Relaxed point defects in Ba2BiInS5 (Pnma)

Each is one defect in a periodic cell, named by the atoms that it adds and removes. Nearby atoms may have rearranged, and its site needn't be the most stable one. Unless it was free, the lattice is the bulk crystal's, which may come from another functional.

Ba in place of one Bi atom (Ba17Bi7In8S40, charge -1), relaxed in r2SCAN+rVV10:
72
Lattice="0 8.9184 9.1647 0 8.9184 -9.1647 -12.3359 8.9184 0" pbc="T T T"
S -9.727 15.577 -8.091
S -0.791 8.459 -7.658
In -7.353 15.601 -7.599
S -6.863 13.73 -6.09
S -3.523 11.147 -5.772
Ba -10.065 17.806 -5.736
Ba -10.165 13.446 -5.59
S -0.133 11.146 -5.051
Bi -5.96 11.147 -4.937
Bi -6.378 15.607 -4.189
S -12.204 15.689 -4.191
Ba -2.183 8.983 -3.502
S -8.787 11.144 -3.508
Ba -2.183 13.311 -3.504
S -8.769 20.065 -3.497
S -8.806 15.625 -3.413
S -5.456 9.272 -3.066
S -5.457 13.02 -3.065
S -5.48 18.191 -3.064
In -11.156 20.065 -3.051
In -11.183 11.146 -2.932
S -11.568 13.219 -1.72
In -4.931 11.146 -1.577
S -11.631 18.191 -1.549
S -11.631 21.939 -1.55
S -2.662 6.703 -1.192
S -2.662 15.586 -1.19
Ba -8.394 9.02 -1.057
S -2.555 11.147 -1.103
Ba -8.395 13.271 -1.057
Ba -8.388 17.89 -1.1
Ba -8.388 22.242 -1.099
S -6.031 6.687 -0.422
Bi -0.22 6.682 -0.416
S -6.031 15.608 -0.424
Bi -0.219 15.608 -0.415
S -6.208 11.145 0.423
Bi -12.1 20.065 0.375
S -6.333 20.065 0.438
Ba -12.324 11.146 0.562
Ba -4.033 4.555 1.122
Ba -3.948 8.862 1.115
Ba -3.949 13.43 1.113
S -9.726 15.632 1.073
Ba -4.033 17.738 1.122
S -9.683 20.065 1.191
S -9.449 11.146 1.297
S -0.791 4.912 1.507
S -0.687 8.61 1.507
S -0.686 13.681 1.51
In -7.353 15.614 1.565
In -1.2 6.761 3.014
In -1.201 15.531 3.017
S -6.817 8.548 3.062
S -6.819 13.745 3.059
S -6.863 17.482 3.076
S -3.507 11.146 3.434
Ba -10.065 13.405 3.43
S -3.57 6.724 3.54
S -3.572 15.568 3.54
Ba -10.163 17.762 3.57
Bi -5.949 11.147 4.191
S -0.135 11.143 4.191
S -12.204 15.523 4.972
Bi -6.379 15.603 4.974
Ba -2.159 8.976 5.718
Ba -2.156 13.315 5.713
S -8.806 15.584 5.751
S -5.479 13.022 6.101
S -11.567 17.993 7.445
In -5.036 11.147 7.606
S -2.661 11.147 8.115

Ba in place of one In atom (Ba17Bi8In7S40, charge -1), relaxed in r2SCAN+rVV10:
72
Lattice="0 8.9184 9.1647 0 8.9184 -9.1647 -12.3359 8.9184 0" pbc="T T T"
S -9.706 15.624 -8.112
S -0.786 8.605 -7.801
In -7.337 15.589 -7.635
In -1.153 6.892 -6.122
S -6.867 13.734 -6.095
S -12.274 20.068 -5.954
Ba -9.994 17.834 -5.813
S -3.538 11.148 -5.619
Ba -10.174 13.488 -5.595
Bi -6.03 11.149 -4.94
Bi -6.381 15.63 -4.226
S -12.218 15.998 -4.113
S -8.83 20.068 -3.588
S -8.815 11.147 -3.542
S -8.817 15.67 -3.465
Ba -2.533 8.828 -3.436
Ba -2.529 13.467 -3.44
Ba -11.787 20.063 -3.188
S -5.632 9.292 -3.006
S -5.631 13.005 -3.007
S -5.465 18.182 -3.047
In -11.192 11.145 -2.935
S -11.611 13.182 -1.684
In -4.966 11.149 -1.529
Ba -8.404 8.954 -1.171
S -2.541 11.149 -1.196
Ba -8.405 13.342 -1.172
Ba -8.336 17.956 -1.153
S -11.485 18.113 -1.155
S -11.489 22.019 -1.16
Ba -8.337 22.179 -1.153
S -2.693 6.726 -1.143
S -2.694 15.567 -1.142
S -6.008 6.674 -0.443
Bi -0.215 6.748 -0.382
Bi -0.217 15.547 -0.379
S -6.008 15.624 -0.445
S -6.254 20.068 0.432
Bi -12.083 11.149 0.53
S -6.193 11.147 0.497
Bi -11.956 20.068 0.568
S -9.545 11.149 0.933
Ba -3.979 4.523 1.099
S -9.705 15.59 1.051
Ba -3.981 17.775 1.098
Ba -3.918 8.855 1.205
Ba -3.918 13.441 1.203
S -0.783 4.775 1.366
S -9.542 20.069 1.363
In -7.336 15.624 1.529
S -0.694 8.474 1.704
S -0.695 13.822 1.708
In -1.153 6.491 3.042
S -6.754 8.552 3.016
S -6.754 13.744 3.015
S -6.866 17.481 3.067
Ba -9.995 13.383 3.353
S -3.556 6.649 3.546
S -3.523 11.149 3.496
S -3.557 15.649 3.545
Ba -10.171 17.727 3.564
S -0.129 11.145 4.182
Bi -6.028 11.149 4.273
Bi -6.381 15.586 4.937
S -12.218 15.224 5.051
Ba -2.126 8.969 5.674
Ba -2.124 13.327 5.669
S -8.815 15.547 5.699
S -5.465 13.035 6.118
S -11.611 18.033 7.489
In -4.942 11.149 7.595
S -2.578 11.149 8.083

Bi in place of one S atom (Ba16Bi9In8S39, charge -1), loosely relaxed in r2SCAN+rVV10:
72
Lattice="0 8.9184 9.1647 0 8.9184 -9.1647 -12.3359 8.9184 0" pbc="T T T"
S -9.757 15.641 -8.084
S -0.711 8.586 -7.628
In -7.387 15.642 -7.592
S -6.854 13.751 -6.118
S -3.556 11.131 -5.7
Ba -10.168 13.403 -5.749
Ba -10.167 17.793 -5.633
S -0.141 11.258 -5.141
Bi -5.993 11.152 -4.935
S -12.217 15.486 -4.222
Bi -6.361 15.606 -4.222
S -8.758 20.209 -3.577
Ba -2.257 8.945 -3.527
S -8.811 11.175 -3.517
Ba -2.175 13.3 -3.494
S -8.775 15.614 -3.432
S -5.488 13.03 -3.055
In -11.201 20.102 -3.106
S -5.539 9.289 -3.038
In -11.189 11.155 -2.987
S -5.444 18.231 -3.039
Bi -11.426 17.669 -1.782
S -11.619 21.994 -1.573
In -4.985 11.162 -1.546
S -11.652 13.049 -1.489
S -2.81 6.617 -1.17
S -2.663 15.593 -1.164
Ba -8.387 9.017 -1.103
S -2.612 11.111 -1.087
Ba -8.39 13.353 -1.124
Ba -8.104 17.971 -1.099
Ba -8.377 22.266 -1.133
S -6.082 6.733 -0.42
S -5.993 15.585 -0.407
Bi -0.226 15.567 -0.38
Bi -0.429 6.566 -0.274
Bi -11.96 19.913 0.213
Bi -12.102 11.169 0.445
S -6.312 11.174 0.439
S -6.225 20.133 0.442
Ba -3.997 8.877 1.144
Ba -3.956 13.425 1.111
S -9.727 15.593 1.069
Ba -3.946 17.786 1.112
Ba -4.009 4.554 1.183
S -9.656 11.171 1.173
S -9.563 20.069 1.166
S -0.765 8.563 1.539
S -0.706 13.693 1.475
In -7.362 15.593 1.554
S -0.846 4.676 1.737
In -1.188 15.564 2.954
S -6.849 17.494 3.029
In -1.177 6.703 3.071
S -6.864 8.589 3.076
S -6.835 13.74 3.067
S -3.522 11.168 3.439
Ba -10.139 17.797 3.44
Ba -10.138 13.472 3.49
S -3.563 15.606 3.509
S -3.562 6.738 3.583
S -0.139 11.129 4.169
Bi -5.971 11.184 4.229
Bi -6.382 15.636 4.943
S -12.182 15.666 5.047
Ba -2.179 8.991 5.721
Ba -2.19 13.297 5.67
S -8.817 15.655 5.721
S -5.464 13.061 6.108
In -4.919 11.207 7.607
S -11.641 18.206 7.688
S -2.561 11.159 8.116

Bi in place of one Ba atom (Ba15Bi9In8S40, charge +1), relaxed in r2SCAN+rVV10:
72
Lattice="0 8.9184 9.1647 0 8.9184 -9.1647 -12.3359 8.9184 0" pbc="T T T"
S -9.748 15.769 -8.101
S -0.526 8.501 -7.654
In -7.334 15.761 -7.549
Bi -10.51 17.854 -6.316
S -6.907 13.8 -6.13
S -3.457 11.176 -5.714
Ba -10.131 13.514 -5.67
S -12.311 19.805 -5.135
Bi -5.917 11.181 -4.974
S -12.18 15.607 -4.192
Bi -6.519 15.649 -4.178
S -8.767 11.161 -3.561
Ba -2.232 13.324 -3.457
Ba -2.178 8.941 -3.442
S -8.661 20.186 -3.39
S -8.871 15.529 -3.282
S -5.478 9.293 -3.097
S -5.48 13.049 -3.066
In -11.021 19.862 -3.11
In -11.136 11.145 -3.049
S -5.449 18.189 -2.996
S -11.687 21.849 -1.694
In -5.024 11.152 -1.565
S -11.572 13.003 -1.476
S -11.632 18.125 -1.524
Ba -8.341 8.989 -1.205
S -2.624 6.675 -1.119
S -2.646 11.149 -1.055
Ba -8.298 13.323 -1.132
S -2.617 15.606 -1.113
Ba -8.349 17.898 -1.099
Ba -8.358 22.274 -1.046
Bi -0.152 15.474 -0.503
S -6.029 6.791 -0.375
S -5.978 15.608 -0.41
Bi -0.191 6.661 -0.314
Bi -12.281 11.162 0.287
Bi -12.108 20.054 0.297
S -6.342 11.132 0.43
S -6.289 20.09 0.495
Ba -3.984 4.574 1.145
Ba -3.91 8.899 1.105
Ba -3.967 13.422 1.132
S -9.699 15.538 1.089
S -9.691 20.108 1.119
Ba -3.996 17.79 1.151
S -9.795 10.893 1.263
S -0.645 8.567 1.547
S -0.634 13.707 1.456
S -0.682 4.789 1.592
In -7.32 15.589 1.561
In -1.204 6.707 3.049
In -1.17 15.528 3.002
S -6.841 17.484 3.048
S -6.845 13.708 3.068
S -7.239 8.667 3.22
S -3.513 11.137 3.443
Ba -10.132 17.795 3.42
S -3.581 6.745 3.539
S -3.53 15.618 3.503
Ba -10.108 13.438 3.559
S -0.142 11.195 4.151
Bi -5.945 11.137 4.266
Bi -6.385 15.603 4.942
S -12.208 15.604 5.034
Ba -2.2 9.005 5.712
Ba -2.193 13.311 5.723
S -8.817 15.613 5.732
S -5.434 13.057 6.154
In -5.014 11.172 7.649
S -11.686 18.207 7.624
S -2.611 11.155 8.161

Bi in place of one In atom (Ba16Bi9In7S40, charge +2), loosely relaxed in r2SCAN+rVV10:
72
Lattice="0 8.9184 9.1647 0 8.9184 -9.1647 -12.3359 8.9184 0" pbc="T T T"
S -9.678 15.588 -8.164
S -0.651 8.591 -7.624
In -7.3 15.63 -7.625
S -6.832 13.743 -6.123
Ba -10.111 17.707 -5.81
S -3.469 11.148 -5.703
Ba -10.088 13.469 -5.697
Bi -5.941 11.15 -4.953
S -0.294 11.146 -4.937
Bi -6.385 15.617 -4.223
S -12.185 15.652 -4.137
S -8.792 11.148 -3.599
S -8.83 20.066 -3.613
S -8.82 15.642 -3.451
Ba -2.325 8.908 -3.421
Ba -2.325 13.386 -3.42
In -11.173 11.145 -3.136
S -5.53 9.283 -3.047
S -5.53 13.016 -3.047
S -5.519 18.203 -3.039
Bi -11.219 20.067 -2.947
S -11.644 13.019 -1.612
In -4.995 11.149 -1.534
S -11.641 18.171 -1.424
S -11.643 21.961 -1.424
Ba -8.355 8.987 -1.154
Ba -8.356 13.31 -1.153
S -2.66 6.621 -1.115
S -2.608 11.147 -1.06
S -2.66 15.674 -1.115
Ba -8.28 17.85 -1.077
Ba -8.282 22.283 -1.077
S -5.992 6.704 -0.453
S -5.992 15.594 -0.454
Bi -0.23 6.577 -0.382
Bi -0.229 15.718 -0.382
Bi -12.12 11.149 0.269
S -6.317 11.147 0.447
S -6.32 20.066 0.458
Bi -12.146 20.066 0.635
S -9.678 15.624 1.002
Ba -3.969 4.511 1.139
Ba -3.973 8.86 1.123
S -9.718 11.15 1.142
Ba -3.976 13.435 1.12
Ba -3.967 17.785 1.138
S -9.675 20.066 1.166
S -0.652 4.785 1.543
S -0.662 8.531 1.481
S -0.664 13.764 1.481
In -7.3 15.586 1.539
In -1.158 6.69 3.043
In -1.156 15.606 3.042
S -6.83 17.473 3.041
S -6.846 8.581 3.051
S -6.846 13.716 3.051
Ba -10.112 13.506 3.36
S -3.533 6.706 3.528
S -3.519 11.15 3.455
S -3.531 15.588 3.527
Ba -10.086 17.744 3.466
S -0.169 11.147 4.043
Bi -5.934 11.149 4.222
Bi -6.383 15.6 4.941
S -12.185 15.563 5.029
Ba -2.223 8.992 5.701
Ba -2.221 13.304 5.701
S -8.819 15.572 5.713
S -5.519 13.014 6.125
In -4.995 11.15 7.637
S -11.644 18.195 7.556
S -2.623 11.148 8.119

Bi in place of one In atom (Ba16Bi9In7S40, charge +1, atomic moments summing to 0.7 μB), relaxed in r2SCAN+rVV10:
72
Lattice="0 8.9184 9.1647 0 8.9184 -9.1647 -12.3359 8.9184 0" pbc="T T T"
S -9.687 15.595 -8.153
S -0.675 8.607 -7.607
In -7.311 15.618 -7.625
S -6.844 13.735 -6.122
Ba -10.109 17.734 -5.797
S -3.513 11.149 -5.702
Ba -10.116 13.456 -5.701
S -0.225 11.146 -5.09
Bi -5.961 11.149 -4.947
Bi -6.383 15.612 -4.227
S -12.183 15.653 -4.125
S -8.796 11.147 -3.569
S -8.709 20.067 -3.628
S -8.822 15.632 -3.457
Ba -2.285 8.94 -3.43
Ba -2.282 13.357 -3.435
In -11.172 11.145 -3.08
S -5.488 18.194 -3.057
S -5.518 9.278 -3.045
S -5.517 13.021 -3.046
Bi -11.186 20.066 -2.997
S -11.651 13.027 -1.576
In -5.003 11.15 -1.537
S -11.693 18.115 -1.414
S -11.693 22.018 -1.418
Ba -8.362 8.983 -1.151
Ba -8.362 13.313 -1.152
S -2.663 6.655 -1.12
S -2.618 11.149 -1.056
S -2.662 15.638 -1.119
Ba -8.314 17.866 -1.111
Ba -8.314 22.266 -1.113
S -6.008 6.691 -0.455
S -6.008 15.607 -0.454
Bi -0.233 6.627 -0.353
Bi -0.232 15.666 -0.349
Bi -12.122 11.148 0.309
S -6.315 11.149 0.45
S -6.321 20.066 0.435
Bi -12.15 20.069 0.523
S -9.689 15.616 1.011
Ba -3.969 4.511 1.135
Ba -3.968 8.855 1.129
S -9.696 11.15 1.121
Ba -3.968 13.442 1.132
Ba -3.967 17.785 1.136
S -9.685 20.068 1.131
S -0.679 8.534 1.54
S -0.679 13.759 1.543
In -7.313 15.596 1.539
S -0.677 4.77 1.558
S -6.835 8.573 3.043
S -6.836 13.724 3.045
S -6.844 17.48 3.041
In -1.164 6.663 3.056
In -1.162 15.634 3.056
S -3.484 11.148 3.439
Ba -10.112 13.479 3.372
S -3.542 6.692 3.542
S -3.54 15.606 3.544
Ba -10.115 17.757 3.46
S -0.144 11.146 4.088
Bi -5.916 11.149 4.206
Bi -6.382 15.604 4.938
S -12.183 15.563 5.039
Ba -2.203 8.988 5.707
Ba -2.202 13.305 5.705
S -8.82 15.583 5.707
S -5.487 13.022 6.108
In -4.994 11.148 7.615
S -11.65 18.185 7.591
S -2.624 11.147 8.123

In in place of one S atom (Ba16Bi8In9S39, charge +1), loosely relaxed in r2SCAN+rVV10:
72
Lattice="0 8.9184 9.1647 0 8.9184 -9.1647 -12.3359 8.9184 0" pbc="T T T"
S -9.713 15.646 -8.147
S -0.707 8.68 -7.661
In -7.347 15.668 -7.615
S -6.812 13.827 -6.074
Ba -10.153 13.412 -5.815
Ba -10.145 17.859 -5.84
S -3.532 11.133 -5.716
Bi -5.984 11.177 -4.982
S -0.11 10.901 -4.711
S -12.268 15.517 -4.301
Bi -6.227 15.688 -4.24
S -8.812 11.202 -3.578
Ba -2.389 8.942 -3.549
Ba -2.134 13.281 -3.496
S -8.799 15.601 -3.474
S -8.859 19.955 -3.413
S -5.58 9.301 -3.086
S -5.476 13.039 -3.086
In -11.18 11.203 -3.046
S -5.453 18.258 -2.957
In -11.202 19.612 -2.623
In -10.905 16.397 -2.262
S -11.615 22.111 -1.711
In -4.999 11.157 -1.584
S -11.614 13.125 -1.54
Ba -8.38 9.027 -1.153
S -2.648 15.585 -1.177
S -2.692 6.645 -1.119
S -2.619 11.079 -1.1
Ba -8.32 13.296 -1.122
Ba -8.376 22.301 -1.146
Ba -8.073 18.037 -0.943
Bi -0.192 15.569 -0.465
S -6.029 6.769 -0.43
S -5.985 15.57 -0.403
Bi -0.381 6.486 -0.09
Bi -12.043 20.18 0.109
Bi -12.101 11.22 0.377
S -6.309 11.168 0.412
S -6.241 20.186 0.489
S -9.727 15.688 0.898
S -9.649 20.126 1.046
Ba -3.985 8.919 1.145
Ba -3.976 13.427 1.09
Ba -3.955 17.811 1.081
Ba -3.998 4.592 1.205
S -9.688 11.255 1.204
S -0.705 8.633 1.529
S -0.68 13.761 1.472
In -7.388 15.557 1.542
S -0.81 4.694 1.931
In -1.261 15.681 2.85
S -6.904 17.502 2.976
In -1.188 6.844 3.136
S -6.834 8.609 3.086
S -6.997 13.708 3.085
Ba -10.165 17.821 3.391
S -3.576 11.197 3.473
S -3.596 15.614 3.49
S -3.588 6.784 3.607
Ba -10.253 13.357 3.781
S -0.166 11.191 4.139
Bi -6.001 11.194 4.285
Bi -6.452 15.649 4.897
S -12.188 15.767 5.098
Ba -2.235 13.331 5.65
S -8.86 15.674 5.726
Ba -2.191 9.063 5.797
S -5.522 13.108 6.128
In -4.942 11.285 7.643
S -11.648 18.284 7.669
S -2.584 11.26 8.146

In in place of one S atom (Ba16Bi8In9S39, charge +3), loosely relaxed in r2SCAN+rVV10:
72
Lattice="0 8.9184 9.1647 0 8.9184 -9.1647 -12.3359 8.9184 0" pbc="T T T"
S -9.742 15.691 -8.126
S -0.719 8.509 -7.582
S -6.853 13.851 -6.164
S -3.507 11.15 -5.785
Ba -10.162 13.38 -5.793
Ba -10.331 17.565 -5.52
Bi -5.973 11.148 -5.152
S -0.106 11.157 -5.114
Bi -6.384 15.628 -4.246
S -12.243 15.474 -4.137
S -8.805 11.146 -3.624
S -8.75 20.075 -3.599
Ba -2.215 8.953 -3.514
Ba -2.208 13.347 -3.515
S -8.827 15.616 -3.477
S -5.533 9.266 -3.216
S -5.532 13.03 -3.211
In -11.133 20.077 -3.11
In -11.148 11.133 -2.977
S -5.364 18.167 -2.862
In -5.035 11.143 -1.738
S -11.654 18.169 -1.655
S -11.653 21.977 -1.647
Ba -8.325 8.885 -1.368
S -11.598 12.943 -1.352
Ba -8.334 13.404 -1.359
In -5.024 20.067 -1.363
S -2.666 6.694 -1.152
S -2.716 11.151 -1.088
S -2.659 15.598 -1.144
Ba -8.394 17.884 -1.104
Ba -8.39 22.255 -1.087
S -6.034 15.526 -0.459
Bi -0.233 6.708 -0.387
S -6.035 6.777 -0.446
Bi -0.229 15.588 -0.365
S -6.439 11.147 0.249
Bi -12.139 20.069 0.226
Bi -0.229 2.233 0.347
S -6.335 20.066 0.591
S -9.743 15.515 1.019
S -9.719 20.067 1.049
Ba -3.964 8.903 1.069
Ba -3.96 13.399 1.067
Ba -4.016 4.637 1.15
Ba -4.006 17.657 1.157
In -7.379 6.839 1.526
S -0.687 8.619 1.471
S -0.686 13.668 1.487
In -7.38 15.47 1.511
S -0.723 4.872 1.562
In -8.28 11.146 2.15
In -1.224 6.798 3.012
S -6.954 8.754 3.049
S -6.947 13.546 3.033
In -1.224 15.496 3.021
S -6.856 17.362 2.999
S -3.451 11.148 3.442
Ba -10.162 17.827 3.358
S -3.593 6.793 3.532
S -3.592 15.5 3.537
Ba -10.331 13.656 3.631
S -0.142 11.134 4.216
Bi -5.752 11.152 4.461
Bi -6.387 15.57 4.905
S -12.243 15.739 5.019
Ba -2.174 8.986 5.725
Ba -2.17 13.296 5.725
S -8.825 15.584 5.688
S -5.358 13.056 6.307
S -11.58 18.263 7.835
S -2.522 11.132 8.205

In in place of one S atom (Ba16Bi8In9S39, charge -1), loosely relaxed in r2SCAN+rVV10:
72
Lattice="0 8.9184 9.1647 0 8.9184 -9.1647 -12.3359 8.9184 0" pbc="T T T"
S -9.72 15.635 -8.135
In -7.345 15.686 -7.63
S -0.789 8.802 -7.534
S -6.794 13.809 -6.134
Ba -10.136 13.358 -5.821
Ba -10.193 17.836 -5.794
S -3.589 11.09 -5.738
Bi -6.02 11.165 -4.982
S -0.077 10.874 -4.588
S -12.229 15.394 -4.355
Bi -6.268 15.637 -4.257
Ba -2.394 8.928 -3.589
Ba -2.053 13.281 -3.625
S -8.824 11.203 -3.538
S -8.777 15.479 -3.405
S -8.754 20.103 -3.395
S -5.604 9.311 -3.076
S -5.46 13.042 -3.12
In -11.204 11.17 -2.987
S -5.444 18.23 -2.984
In -11.041 19.378 -2.614
In -11.003 16.567 -2.43
S -11.614 22.206 -1.734
In -5.004 11.182 -1.598
S -11.642 13.089 -1.482
S -2.681 6.678 -1.25
S -2.643 15.541 -1.227
Ba -8.42 9.031 -1.138
S -2.627 11.092 -1.138
Ba -8.39 13.292 -1.062
Ba -8.389 22.302 -1.13
Ba -8.084 18.003 -1.008
Bi -0.188 15.492 -0.468
S -6.017 6.784 -0.437
S -6.011 15.559 -0.384
Bi -0.286 6.562 -0.288
Bi -12.023 20.15 -0.007
S -6.315 11.174 0.401
Bi -12.162 11.255 0.471
S -6.224 20.162 0.462
S -9.761 15.611 1.029
S -9.629 20.097 1.033
Ba -3.93 8.916 1.08
Ba -3.963 13.418 1.075
Ba -3.95 17.796 1.062
Ba -3.913 4.573 1.176
S -9.717 11.241 1.268
S -0.67 8.693 1.446
S -0.698 13.727 1.474
In -7.408 15.556 1.566
S -0.874 4.378 2.268
In -1.243 15.688 2.815
In -1.118 6.748 2.902
S -6.9 17.491 2.995
S -6.885 8.604 3.1
S -6.954 13.709 3.1
S -3.575 11.185 3.439
Ba -10.196 17.831 3.372
S -3.542 6.822 3.494
S -3.592 15.591 3.473
Ba -10.293 13.344 3.83
S -0.147 11.19 4.164
Bi -6.006 11.184 4.269
Bi -6.432 15.637 4.918
S -12.201 15.821 4.957
Ba -2.222 13.318 5.627
Ba -2.162 8.994 5.701
S -8.839 15.684 5.744
S -5.487 13.092 6.113
In -4.93 11.257 7.618
S -11.653 18.249 7.7
S -2.57 11.211 8.099

In in place of one S atom (Ba16Bi8In9S39, charge -3), relaxed in r2SCAN+rVV10:
72
Lattice="0 8.9184 9.1647 0 8.9184 -9.1647 -12.3359 8.9184 0" pbc="T T T"
S -9.711 15.673 -8.063
In -7.333 15.681 -7.526
S -0.857 8.955 -7.348
S -6.881 13.79 -6.023
S -3.617 11.135 -5.701
Ba -10.168 13.42 -5.705
Ba -10.208 17.878 -5.683
Bi -6.039 11.172 -4.923
S -0.066 10.969 -4.471
S -12.313 15.467 -4.37
Bi -6.159 15.608 -4.173
Ba -2.346 8.945 -3.634
Ba -2.048 13.344 -3.598
S -8.832 11.191 -3.505
S -8.76 20.137 -3.38
S -8.952 15.616 -3.283
S -5.581 9.274 -3.051
S -5.488 13.004 -3.028
S -5.424 18.266 -2.968
In -11.214 11.091 -2.926
In -11.049 19.451 -2.499
In -11.112 16.627 -2.422
S -11.531 22.458 -1.892
In -4.971 11.119 -1.554
S -11.646 13.074 -1.515
S -2.707 6.681 -1.303
S -2.595 15.567 -1.219
Ba -8.416 9.029 -1.089
S -2.591 11.105 -1.131
Ba -8.415 13.326 -1.089
Ba -8.393 22.332 -1.11
Ba -8.104 18.016 -1.041
Bi -0.106 15.485 -0.48
S -5.965 15.577 -0.383
Bi -0.324 6.579 -0.286
S -6.013 6.768 -0.344
Bi -11.973 20.169 0.135
S -6.29 11.145 0.437
Bi -12.183 11.269 0.51
S -6.196 20.205 0.461
S -9.714 15.686 0.932
Ba -3.798 8.84 1.113
Ba -3.92 13.416 1.059
Ba -3.944 17.83 1.074
S -9.552 20.16 1.128
Ba -3.864 4.599 1.227
S -0.484 8.932 1.174
S -9.705 11.24 1.28
S -0.699 13.706 1.544
In -7.384 15.565 1.553
S -0.815 4.175 2.159
In -1.356 6.76 2.616
In -1.276 15.713 2.75
S -6.909 17.517 2.977
S -7.012 13.711 3.091
S -6.918 8.591 3.206
Ba -10.254 17.841 3.316
S -3.567 11.161 3.434
S -3.63 15.585 3.435
S -3.808 6.744 3.769
Ba -10.358 13.389 3.841
S -0.136 11.187 4.201
Bi -6.007 11.161 4.265
S -12.304 15.807 4.651
Bi -6.446 15.65 4.891
Ba -2.199 13.312 5.615
Ba -2.13 8.95 5.672
S -8.827 15.711 5.75
S -5.468 13.113 6.086
In -4.909 11.302 7.616
S -11.601 18.044 7.601
S -2.548 11.202 8.082

In in place of one S atom (Ba16Bi8In9S39, charge +2, atomic moments summing to 0.6 μB), loosely relaxed in r2SCAN+rVV10:
72
Lattice="0 8.9184 9.1647 0 8.9184 -9.1647 -12.3359 8.9184 0" pbc="T T T"
S -9.753 15.675 -8.127
In -7.384 15.7 -7.661
S -0.704 8.522 -7.583
S -6.871 13.803 -6.181
Ba -10.172 13.384 -5.785
S -3.522 11.148 -5.749
Ba -10.341 17.569 -5.523
Bi -5.989 11.148 -5.133
S -0.152 11.149 -5.068
Bi -6.395 15.636 -4.286
S -12.258 15.475 -4.121
S -8.812 11.148 -3.628
S -8.789 20.067 -3.605
Ba -2.229 8.943 -3.496
Ba -2.229 13.352 -3.498
S -8.833 15.623 -3.487
S -5.54 9.261 -3.199
S -5.54 13.034 -3.198
In -11.163 20.068 -3.08
In -11.164 11.147 -2.973
S -5.442 18.158 -2.934
In -5.039 11.146 -1.734
S -11.658 18.162 -1.621
S -11.656 21.973 -1.621
Ba -8.328 8.875 -1.369
S -11.538 12.981 -1.37
Ba -8.328 13.419 -1.367
S -2.668 6.692 -1.136
S -2.722 11.148 -1.072
S -2.667 15.601 -1.135
Ba -8.362 17.904 -1.119
Ba -8.358 22.226 -1.115
S -6.032 6.75 -0.46
S -6.032 15.547 -0.46
Bi -0.232 6.684 -0.361
Bi -0.229 15.611 -0.363
S -6.432 11.145 0.261
Bi -12.138 20.067 0.253
Bi -12.051 11.15 0.51
S -6.329 20.063 0.491
S -9.754 15.539 1.033
Ba -3.964 4.564 1.131
Ba -3.97 8.876 1.082
Ba -3.972 13.418 1.077
Ba -3.963 17.73 1.135
S -9.719 20.067 1.065
S -0.695 8.614 1.487
S -0.695 13.682 1.487
In -7.384 15.515 1.503
S -0.704 4.855 1.583
In -8.315 11.145 2.111
In -1.222 6.785 3.025
S -6.977 8.702 3.022
S -6.978 13.592 3.021
In -1.22 15.513 3.025
S -6.869 17.407 2.986
S -3.492 11.149 3.438
Ba -10.168 17.831 3.376
S -3.595 6.759 3.528
S -3.594 15.532 3.528
Ba -10.341 13.646 3.638
S -0.162 11.147 4.22
Bi -5.827 11.148 4.405
Bi -6.397 15.573 4.879
S -12.257 15.74 5.041
S -8.834 15.586 5.679
Ba -2.204 9.012 5.765
Ba -2.205 13.285 5.761
S -5.443 13.056 6.231
In -4.936 11.146 7.721
S -11.537 18.236 7.798
S -2.55 11.149 8.216

In in place of one S atom (Ba16Bi8In9S39, charge -2, atomic moments summing to 0.6 μB), loosely relaxed in r2SCAN+rVV10:
72
Lattice="0 8.9184 9.1647 0 8.9184 -9.1647 -12.3359 8.9184 0" pbc="T T T"
S -9.744 15.647 -8.082
In -7.362 15.678 -7.618
S -0.854 8.928 -7.374
S -6.798 13.775 -6.165
S -3.609 11.095 -5.733
Ba -10.15 13.384 -5.742
Ba -10.191 17.859 -5.739
Bi -6.034 11.157 -4.966
S -0.054 10.901 -4.492
S -12.265 15.439 -4.369
Bi -6.187 15.602 -4.305
Ba -2.363 8.917 -3.636
Ba -2.04 13.3 -3.62
S -8.831 11.196 -3.516
S -8.784 15.568 -3.371
S -8.767 20.082 -3.367
S -5.59 9.293 -3.076
S -5.448 13.032 -3.112
S -5.414 18.221 -3.018
In -11.211 11.137 -2.928
In -11.052 19.34 -2.511
In -11.017 16.526 -2.372
S -11.591 22.302 -1.743
In -4.982 11.164 -1.603
S -11.63 13.105 -1.48
S -2.768 6.665 -1.29
S -2.606 11.083 -1.152
S -2.604 15.548 -1.24
Ba -8.423 9.036 -1.117
Ba -8.387 13.332 -1.102
Ba -8.398 22.287 -1.109
Ba -8.053 17.976 -1.043
Bi -0.145 15.499 -0.458
S -6.05 6.769 -0.437
S -5.958 15.546 -0.356
Bi -0.387 6.591 -0.313
Bi -12.011 20.165 0.064
S -6.308 11.183 0.388
S -6.195 20.145 0.438
Bi -12.167 11.261 0.501
S -9.725 15.76 0.846
Ba -3.928 13.405 1.048
Ba -3.931 8.9 1.073
Ba -3.946 17.798 1.069
S -9.607 20.141 1.087
Ba -3.898 4.547 1.168
S -9.716 11.259 1.294
S -0.668 8.793 1.383
S -0.697 13.669 1.514
In -7.414 15.56 1.556
S -0.857 4.273 2.262
In -1.13 6.725 2.773
In -1.249 15.688 2.758
S -6.922 17.489 3.006
S -6.861 8.6 3.082
S -7.058 13.711 3.11
Ba -10.218 17.855 3.331
S -3.586 11.182 3.418
S -3.61 15.568 3.436
S -3.548 6.788 3.494
Ba -10.332 13.314 3.916
S -0.139 11.174 4.205
Bi -6.017 11.171 4.26
S -12.201 15.811 4.834
Bi -6.459 15.628 4.919
Ba -2.213 13.315 5.588
Ba -2.131 8.963 5.675
S -8.849 15.687 5.778
S -5.487 13.081 6.097
In -4.903 11.237 7.59
S -11.63 18.151 7.688
S -2.541 11.21 8.068
